Relaxed surfaces of Ag2SiTe2Se (Imm2)

Miller indices refer to the conventional cell with roughly a = 4.2 Å, b = 12.8 Å, c = 6.2 Å. A slab's termination, or an adsorbate's site, needn't be the most stable one. Unless it was free, the lattice is the bulk crystal's, which may come from another functional.

A (112) slab (10 Ag, 5 Se, 5 Si and 10 Te atoms), relaxed in r2SCAN+rVV10 with the first 10 atoms held:
30
Lattice="7.4219 0 0 -2.4307 9.1358 0 0 0 25.8559" pbc="T T F"
Se 0.018 0.957 11.07
Si 1.157 3.124 11.269
Ag 5.028 1.018 12.124
Te 1.119 7.852 12.255
Ag -1.549 8.364 12.857
Te 4.679 5.907 13.051
Se 1.173 4.079 13.532
Si 2.312 6.246 13.732
Ag 6.183 4.14 14.587
Te 4.705 1.838 14.717
Te 6.104 1.169 6.986
Te -0.384 8.515 7.669
Ag 3.777 1.27 8.452
Ag 5.795 3.267 8.574
Si 4.887 9.048 8.784
Se 3.809 7.117 9.095
Ag 1.309 7.519 9.507
Te 0.232 4.829 9.706
Ag 5.022 5.26 10.407
Te 3.559 2.833 10.643
Te 0.988 0.195 15.343
Ag 2.148 2.59 15.785
Se 2.7 7.312 16.134
Si 6.059 0.344 16.2
Ag 0.125 7.344 16.311
Ag 3.867 4.77 16.363
Te -1.008 5.13 17.367
Si 0.314 3.045 17.575
Se 6.365 1.339 18.29
Te 2.572 3.329 18.448

A (110) slab (8 Ag, 4 Se, 4 Si and 8 Te atoms), relaxed in r2SCAN+rVV10 with the first 10 atoms held:
24
Lattice="6.309 0 0 -3.1545 6.7182 0 0 0 29.4092" pbc="T T F"
Se -1.838 6.08 11.725
Ag 3.137 1.172 12.311
Te 1.768 3.476 13.058
Si 3.15 5.442 13.695
Te 4.923 0.69 14.331
Ag -0.017 2.995 15.078
Se -1.838 4.804 15.664
Ag -0.017 6.614 16.25
Te 1.768 2.2 16.997
Si 3.15 4.167 17.633
Se 1.203 0.987 8.123
Ag -0.184 6.087 8.616
Te 2.106 4.89 8.709
Si -0.05 0.186 9.807
Ag 2.277 2.46 9.979
Te 4.966 2.188 10.452
Ag 0.292 4.463 10.913
Te 1.854 6.172 18.338
Ag 1.02 0.77 19.238
Se -1.516 3.697 19.178
Ag 1.728 5.685 20.947
Si 3.369 3.342 20.994
Te 2.641 1.009 21.416
Te 3.399 4.842 22.87

A (100) slab (8 Ag, 4 Se, 4 Si and 8 Te atoms), relaxed in RPBE with the first 12 atoms held:
24
Lattice="6.4693 0 0 0 13.1983 0 0 0 20.8134" pbc="T T F"
Se 1.335 0 9.338
Ag 3.223 2.011 9.338
Te 1.809 4.503 9.338
Si 3.241 6.599 9.338
Te 1.809 8.696 9.338
Ag 3.223 11.188 9.338
Si 0.006 0 11.476
Te 5.044 2.097 11.476
Ag 6.458 4.588 11.476
Se 4.569 6.599 11.476
Ag 6.458 8.61 11.476
Te 5.044 11.102 11.476
Te 4.952 2.012 6.893
Te 4.952 11.186 6.893
Se 4.561 6.599 7.502
Si 5.985 0 7.814
Ag 5.956 4.398 7.835
Ag 5.956 8.8 7.835
Ag 2.722 2.201 12.978
Si 2.75 6.599 13
Ag 2.722 10.997 12.978
Se 1.327 0 13.312
Te 1.717 4.587 13.92
Te 1.717 8.611 13.92

A (100) slab with O2H added as an adsorbate (8 Ag, 1 H, 2 O, 4 Se, 4 Si and 8 Te atoms), relaxed in RPBE with the first 12 atoms held:
27
Lattice="6.4693 0 0 0 13.1983 0 0 0 20.8134" pbc="T T F"
Te 4.952 2.012 5.643
Te 4.952 11.186 5.643
Se 4.561 6.599 6.252
Si 5.985 0 6.564
Ag 5.956 4.398 6.585
Ag 5.956 8.8 6.585
Se 1.335 0 8.088
Ag 3.223 2.011 8.088
Te 1.809 4.503 8.088
Si 3.241 6.599 8.088
Te 1.809 8.696 8.088
Ag 3.223 11.188 8.088
Se 4.577 6.654 10.076
Te 5.058 2.164 10.216
Te 5.133 11.073 10.21
Si 6.447 0.042 10.286
Ag 0.118 4.619 10.344
Ag 0.712 9.14 10.628
Ag 2.747 2.263 11.784
Ag 2.851 11.095 11.789
Se 1.345 0.042 12.087
Si 3.323 6.55 12.115
Te 1.706 4.681 12.643
Te 2.136 8.646 12.922
O 4.486 6.119 13.269
H 6.28 6.79 13.342
O 5.43 7.275 13.442
